Relaxed structures from a DFT study of an O vacancy near the interface of amorphous Al2O3 on amorphous In3GaZn2O8

They can include metastable forms and reference structures, such as a clean host or a free molecule. Learned potentials proposed many of the starting structures, and made any amorphous part.

A reaction's end (Al52Ga10H2In30O157Zn20), relaxed in HSE06:
271
Lattice="11 0 0 0 11 0 0 0 26.1985" pbc="T T T"
O 0.344 10.129 0.154
O 7.537 9.502 0.265
In 8.256 3.586 0.42
In 2.58 3.808 0.569
O 5.554 7.21 0.601
Zn 3.603 0.462 0.732
Zn 6.877 0.266 0.752
Ga 5.731 5.321 1.004
O 5.999 3.228 1.118
O 9.211 5.27 1.062
In 3.49 7.545 1.069
O 1.332 7.793 1.093
In 9.389 9.171 1.088
In 0.11 6.066 1.215
O 3.856 5.267 1.424
Zn 0.027 2.478 1.549
O 3.299 9.755 1.649
O 9.166 2.329 1.78
O 3.33 2.117 1.929
Zn 1.377 9.832 1.879
O 1.038 4.065 2.097
O 5.851 0.174 2.423
O 0.859 0.892 2.515
O 9.347 7.625 2.529
O 8.951 10.568 2.634
O 6.515 5.594 2.706
In 5.417 2.185 2.768
Zn 8.472 5.789 2.823
O 4.06 7.408 3.127
Zn 4.053 5.015 3.38
O 0.719 6.594 3.401
Ga 10.434 0.158 3.525
Ga 2.333 1.612 3.462
In 4.293 9.634 3.484
Zn 8.902 2.628 3.654
O 0.426 9.537 3.656
Ga 10.479 7.881 3.919
O 7.163 1.937 4.047
O 9.451 4.45 4.011
In 0.673 4.599 4.097
O 6.108 9.039 4.204
In 7.306 10.727 4.175
O 3.362 0.334 4.304
O 4.79 3.478 4.276
In 6.085 7.001 4.262
Zn 2.467 7.143 4.253
O 1.699 2.772 4.736
O 2.674 5.293 4.765
O 10.152 1.372 4.859
O 8.019 6.677 5.095
O 2.959 8.693 5.303
Zn 1.2 9.4 5.536
O 8.749 9.969 5.587
O 10.68 7.924 5.745
In 6.037 2.524 5.758
O 6.119 0.382 5.993
In 8.931 4.958 6.012
O 5.071 6.559 6.039
Zn 4.038 0.273 6.13
H 8.328 1.86 6.201
Zn 0.41 2.626 6.244
O 0.11 4.74 6.154
H 7.858 1.279 6.252
In 3.011 3.909 6.251
O 4.153 2.174 6.617
In 8.587 8.102 6.599
In 9.79 0.295 6.806
O 7.302 3.826 6.841
O 0.711 10.503 7.018
Zn 0.296 6.475 7.057
In 3.946 7.989 7.077
Zn 5.88 5.287 7.235
O 9.965 2.328 7.529
O 9.348 6.315 7.628
O 4.263 10.043 7.615
O 1.782 2.898 7.706
O 7.012 8.613 7.816
O 1.65 7.627 7.87
O 4.155 4.532 8.03
In 6.396 10.628 8.011
O 8.399 0.305 8.411
Ga 0.792 9.266 8.372
In 3.882 2.452 8.683
In 8.056 2.476 8.684
O 6.055 1.729 8.813
O 6.575 5.71 8.955
O 10.073 9.072 9.006
O 4.291 7.709 9.146
In 0.261 2.982 9.208
Zn 8.546 5.541 9.27
In 6.506 7.779 9.689
O 9.294 3.813 9.787
Zn 2.153 7.371 9.846
In 3.913 9.863 9.781
O 3.332 0.88 9.858
O 1.806 9.492 9.882
In 4.671 5.29 10.024
O 10.916 1.093 10.067
O 6.02 9.88 10.145
In 9.259 10.919 10.312
O 1.727 3.734 10.448
O 8.435 7.085 10.525
Ga 10.052 7.948 10.5
Zn 1.59 0.379 10.599
O 4.533 3.253 10.643
O 0.43 6.804 10.71
Zn 5.975 1.806 10.85
O 8.012 1.584 10.874
O 3.101 6.276 11.121
O 5.889 6.403 11.368
Ga 2.945 2.842 11.602
O 9.797 9.416 11.676
In 1.322 5.292 11.944
O 3.68 9.431 11.955
In 9.067 2.923 12.053
O 2.075 1.334 12.239
Zn 7.718 6.41 12.291
Zn 5.59 10.258 12.283
In 4.443 7.42 12.394
O 10.74 3.946 12.546
O 5.449 1.115 12.563
O 7.871 4.518 12.756
O 2.848 4.112 12.894
O 6.165 8.563 12.852
O 10.035 1.337 13.317
Ga 9.892 8.875 13.433
Ga 0.858 1.43 13.59
O 8.618 7.531 13.668
In 2.469 9.417 13.652
O 0.612 8.357 13.826
O 0.835 5.647 14.081
O 3.328 7.504 14.054
Ga 5.971 1.661 14.241
O 5.558 3.567 14.278
Al 7.257 4.074 14.329
Al 10.952 4.173 14.273
O 7.738 2.339 14.442
Zn 3.802 4.279 14.461
O 1.39 10.947 14.541
In 7.093 8.684 14.652
O 0.967 2.831 14.775
O 6.45 10.69 14.759
O 9.4 9.912 14.901
Al 0.736 7.068 15.032
In 9.187 1.053 15.267
O 9.572 4.398 15.357
O 7.233 5.525 15.43
O 3.084 9.377 15.74
O 4.045 5.749 15.898
O 10.186 7.241 15.935
Al 3.63 7.624 15.872
Al 8.923 5.962 15.993
O 5.623 7.67 15.951
O 5.288 1.543 16.056
Al 1.84 10.519 16.248
O 3.034 3.507 16.303
O 1.925 6.877 16.279
Al 5.733 5.854 16.442
Al 9.753 8.948 16.384
Al 6.222 0.099 16.451
Al 1.248 2.624 16.558
O 10.419 2.053 16.738
Al 2.405 5.185 16.713
O 8.051 8.471 16.654
O 7.922 0.387 16.889
O 2.084 1.121 16.882
O 0.306 9.723 16.927
Al 4.56 2.857 16.993
O 0.707 4.333 17.038
Al 9.783 3.664 17.251
O 5.698 4.197 17.296
O 5.511 9.828 17.422
Al 6.515 8.258 17.515
O 8.879 5.243 17.636
O 8.043 2.937 17.775
O 3.86 7.753 17.87
O 6.59 6.428 17.988
Al 7.257 4.484 18.124
O 2.599 10.266 18.244
Al 4.081 9.407 18.341
Al 7.939 1.31 18.378
O 4.177 2.051 18.493
O 2.569 5.314 18.462
Al 2.538 1.136 18.717
Al 0.842 9.652 18.659
O 1.438 2.595 18.76
Al 2.685 6.982 18.935
Al 1.089 4.402 19.037
O 6.46 0.67 19.145
O 10.216 3.55 19.113
O 1.317 8.038 19.16
O 10.139 9.144 19.24
O 6.802 8.566 19.267
O 9.321 0.96 19.408
O 0.056 5.808 19.433
O 0.775 0.247 19.523
Al 10.879 1.908 19.478
Al 7.202 6.841 19.704
O 7.466 4.783 19.879
Al 9.429 5.091 19.858
Al 10.648 7.486 19.886
Al 5.05 1.589 19.981
O 8.916 6.858 20.002
O 4.52 9.41 20.133
Al 9.471 10.404 20.242
Al 6.363 10.042 20.273
O 3.312 0.918 20.433
O 3.42 6.839 20.533
O 1.84 4.35 20.86
O 5.919 6.449 20.884
O 5.886 2.885 20.969
O 7.959 10.258 21.047
O 0.441 1.946 21.226
Al 6.119 4.69 21.303
Al 4.814 7.824 21.275
Al 0.947 0.237 21.409
O 5.556 0.416 21.372
O 2.047 9.857 21.533
Al 3.766 10.505 21.476
O 9.79 4.713 21.576
Al 2.923 5.544 21.606
O 0.114 7.494 21.602
O 10.404 10.456 21.711
Al 1.366 3.14 22.033
O 6.144 8.853 21.968
O 4.344 4.638 22.196
Al 6.497 1.729 22.284
Al 1.667 8.193 22.359
Al 0.071 5.808 22.462
O 3.604 8.329 22.558
Al 7.535 9.637 22.637
O 8.154 2.342 22.662
O 7.158 4.899 22.815
O 1.853 6.347 22.755
Al 8.791 4.137 22.916
O 2.742 2.476 22.99
O 0.583 4.077 23.249
O 3.952 10.959 23.28
O 0.998 0.459 23.412
Al 10.428 10.057 23.402
O 7.009 0.143 23.543
Al 4.133 3.449 23.482
O 8.952 8.963 23.467
O 5.571 2.428 23.667
O 9.821 5.952 23.747
Al 2.627 0.918 23.844
O 0.7 8.842 23.838
O 4.992 6.502 24.087
Al 8.534 1.584 24.241
Al 6.532 5.809 24.213
Al 4.125 7.967 24.182
Al 5.393 10.854 24.309
Al 9.234 7.437 24.398
O 9.807 0.383 24.526
O 9.297 3.432 24.57
O 7.539 7.157 24.826
O 5.369 9.155 24.799
Al 0.038 3.886 24.877
Al 0.505 0.666 25.302
O 4.015 3.452 25.268
O 2.799 8.11 25.312
O 2.324 0.731 25.526
O 7.466 1.85 25.645
Al 5.698 2.645 25.555
O 6.572 4.65 25.556
Al 1.001 8.481 25.588
O 5.187 0.817 25.794
O 0.382 2.378 25.799
O 1.026 4.99 25.83
O 10.226 7.812 25.819
Al 6.524 8.249 25.796

A reaction's end (Al52Ga10H2In30O157Zn20), relaxed in HSE06:
271
Lattice="11 0 0 0 11 0 0 0 26.1985" pbc="T T T"
O 7.542 9.448 0.228
O 0.335 10.047 0.191
In 8.25 3.518 0.393
In 2.598 3.736 0.637
O 5.543 7.173 0.616
Zn 6.915 0.196 0.778
Zn 3.599 0.313 0.753
O 9.264 5.157 1.042
Ga 5.757 5.296 1.04
O 6.002 3.179 1.108
In 3.465 7.448 1.083
O 1.304 7.692 1.119
In 9.374 9.053 1.08
O 3.888 5.201 1.406
In 0.129 5.981 1.404
Zn 0.051 2.437 1.592
O 9.184 2.279 1.738
O 3.271 9.647 1.723
O 3.297 2.012 1.9
Zn 1.34 9.693 1.934
O 1.065 3.988 2.25
O 5.818 0.079 2.399
O 9.438 7.485 2.447
O 0.849 0.813 2.526
O 8.853 10.478 2.56
In 5.375 2.09 2.718
O 6.555 5.623 2.759
Zn 8.506 5.685 2.753
O 3.897 7.247 3.133
Ga 10.338 0.084 3.441
Zn 4.141 5.119 3.406
Ga 2.331 1.529 3.457
Zn 8.871 2.683 3.587
O 0.59 6.499 3.597
O 0.276 9.449 3.62
In 4.267 9.404 3.566
O 7.163 1.875 3.918
O 4.748 3.432 4.133
O 9.472 4.457 4.078
Ga 10.234 7.735 4.12
O 6.158 8.838 4.1
In 7.23 10.636 4.132
O 3.38 0.248 4.287
In 0.676 4.441 4.295
Zn 2.335 7.076 4.308
O 10.041 1.414 4.624
In 6.458 6.836 4.584
O 2.724 5.239 4.814
O 1.748 2.582 4.864
O 8.559 7.054 5.061
O 2.964 8.661 5.265
Zn 1.228 9.513 5.383
In 6.241 2.759 5.58
O 8.754 10.101 5.605
O 6.902 4.812 5.716
O 6.152 0.312 5.895
O 10.852 8.13 5.874
Zn 4.184 0.441 6.041
In 9.056 5.087 6.103
In 3.044 3.897 6.277
O 0.243 4.943 6.275
O 5.23 6.879 6.273
In 9.215 0.908 6.496
Zn 1.061 1.654 6.496
H 7.734 2.223 6.574
O 4.426 2.343 6.583
In 8.899 8.404 6.884
O 1.009 10.708 6.86
Zn 0.442 6.643 7.086
In 3.946 8.209 7.133
Zn 5.888 5.373 7.305
O 10.454 2.239 7.383
H 8.652 3.939 7.49
O 4.26 10.255 7.634
O 9.466 6.522 7.732
O 2.067 2.783 7.78
O 1.816 7.817 7.881
In 6.42 10.771 7.95
O 7.171 8.761 7.976
O 4.15 4.679 8.06
Ga 0.934 9.512 8.238
O 8.364 0.57 8.407
In 4.002 2.513 8.687
In 7.839 2.799 8.842
O 10.185 9.177 8.811
O 5.999 1.759 8.866
O 6.782 4.851 8.984
In 0.325 3.014 9.109
Zn 8.645 5.578 9.236
O 4.419 7.979 9.222
Zn 2.233 7.523 9.84
O 1.842 9.644 9.843
In 3.974 10.063 9.85
O 9.448 3.85 9.854
In 6.56 8.149 9.876
O 3.336 1.036 9.978
In 4.799 5.23 10.037
In 9.249 0.088 10.22
O 10.92 1.231 10.188
O 6.079 10.196 10.154
Ga 10.118 8.059 10.335
O 1.754 3.778 10.405
O 8.475 7.196 10.413
Zn 1.572 0.452 10.651
O 4.584 3.269 10.688
O 0.494 6.93 10.661
Zn 5.945 1.641 10.886
O 7.97 1.694 10.891
O 3.174 6.324 11.046
O 5.983 6.516 11.167
O 9.81 9.514 11.532
Ga 2.959 2.847 11.56
In 9.171 3.007 11.939
In 1.367 5.335 11.87
O 3.712 9.526 12.007
Zn 7.826 6.429 12.167
O 2.088 1.376 12.287
In 4.464 7.476 12.296
O 10.82 3.999 12.511
O 5.357 1.228 12.67
O 7.951 4.584 12.698
O 6.206 8.566 12.727
O 2.889 4.16 12.843
Zn 5.501 10.344 12.781
O 10.027 1.407 13.299
Ga 9.902 8.97 13.313
O 8.669 7.596 13.527
Ga 0.848 1.467 13.601
In 2.45 9.439 13.651
O 0.603 8.392 13.756
O 0.873 5.686 14.042
O 3.393 7.528 14.008
Ga 5.905 2.005 14.212
Al 10.966 4.224 14.233
O 5.65 3.853 14.275
Al 7.453 4.204 14.334
Zn 3.821 4.452 14.4
O 7.712 2.417 14.461
O 1.357 10.967 14.546
In 7.11 8.546 14.598
O 6.348 10.495 14.683
O 0.958 2.879 14.766
O 9.41 9.946 14.831
Al 0.732 7.106 14.975
In 9.161 1.091 15.217
O 9.496 4.451 15.216
O 7.281 5.669 15.409
O 3.062 9.386 15.716
O 5.258 1.579 15.946
O 4.042 5.78 15.91
O 10.192 7.269 15.884
Al 3.63 7.639 15.852
O 5.619 7.684 15.943
Al 8.96 5.987 16.013
O 1.916 6.898 16.23
Al 1.826 10.536 16.249
Al 6.157 0.077 16.312
O 3.021 3.54 16.287
Al 9.754 8.98 16.313
Al 5.75 5.867 16.419
Al 1.239 2.647 16.536
O 8.067 8.48 16.623
O 10.399 2.065 16.698
Al 2.377 5.207 16.7
O 7.842 0.416 16.79
O 2.079 1.144 16.868
O 0.288 9.738 16.92
Al 4.545 2.879 16.962
O 0.663 4.341 17.024
O 5.722 4.199 17.247
Al 9.777 3.632 17.308
O 5.495 9.855 17.395
Al 6.526 8.285 17.493
O 8.89 5.216 17.61
O 8.041 2.923 17.785
O 3.847 7.764 17.86
O 6.601 6.431 17.974
Al 7.258 4.479 18.122
O 2.587 10.272 18.214
Al 7.918 1.272 18.329
Al 4.078 9.417 18.335
O 4.2 2.05 18.455
O 2.539 5.324 18.45
Al 2.543 1.146 18.701
Al 0.828 9.646 18.657
O 1.429 2.596 18.76
Al 2.688 6.986 18.94
O 6.467 0.653 19.148
O 10.208 3.53 19.136
Al 1.083 4.398 19.059
O 1.313 8.031 19.155
O 6.8 8.571 19.246
O 10.139 9.129 19.252
O 9.32 0.925 19.352
O 0.036 5.794 19.439
O 0.776 0.236 19.534
Al 10.878 1.887 19.496
Al 7.193 6.843 19.697
O 7.471 4.775 19.873
Al 9.421 5.076 19.899
Al 10.644 7.475 19.896
Al 5.067 1.586 19.962
O 8.906 6.846 20.018
O 4.51 9.402 20.127
Al 9.466 10.393 20.241
Al 6.359 10.037 20.271
O 3.331 0.923 20.395
O 3.413 6.816 20.537
O 1.822 4.337 20.881
O 5.913 6.434 20.879
O 5.895 2.874 20.967
O 7.954 10.249 21.044
O 0.435 1.932 21.24
Al 6.12 4.675 21.316
Al 4.802 7.81 21.282
Al 0.938 0.219 21.436
O 5.552 0.41 21.365
O 2.062 9.852 21.535
Al 3.773 10.525 21.46
O 9.81 4.668 21.591
Al 2.92 5.526 21.623
O 0.122 7.469 21.609
O 10.395 10.437 21.716
O 6.136 8.839 21.951
Al 1.352 3.124 22.066
O 4.336 4.607 22.203
Al 6.497 1.713 22.293
Al 1.673 8.178 22.373
Al 0.074 5.782 22.483
O 3.594 8.279 22.576
Al 7.532 9.611 22.629
O 8.155 2.319 22.682
O 7.157 4.874 22.828
O 1.848 6.322 22.776
O 2.734 2.442 23.003
Al 8.81 4.139 22.96
O 0.594 4.061 23.305
O 3.956 10.94 23.268
O 0.993 0.436 23.412
O 8.947 8.923 23.441
Al 10.423 10.016 23.406
O 6.997 0.102 23.54
Al 4.125 3.419 23.501
O 5.568 2.404 23.675
O 9.769 5.908 23.724
O 0.71 8.82 23.846
Al 2.623 0.876 23.859
O 4.967 6.439 24.104
Al 8.543 1.538 24.247
Al 6.519 5.772 24.231
Al 4.096 7.903 24.203
Al 5.385 10.801 24.313
Al 9.204 7.401 24.383
O 9.811 0.33 24.544
O 9.325 3.377 24.592
O 7.512 7.137 24.81
O 5.335 9.103 24.802
Al 0.068 3.818 24.943
Al 0.512 0.583 25.343
O 4.003 3.384 25.286
O 2.773 8.035 25.338
O 2.331 0.607 25.533
O 7.453 1.787 25.635
Al 5.674 2.564 25.569
O 6.605 4.649 25.593
Al 0.972 8.401 25.606
O 5.174 0.75 25.805
O 0.422 2.301 25.837
O 10.21 7.772 25.775
Al 6.498 8.21 25.8
O 1.024 4.904 25.951
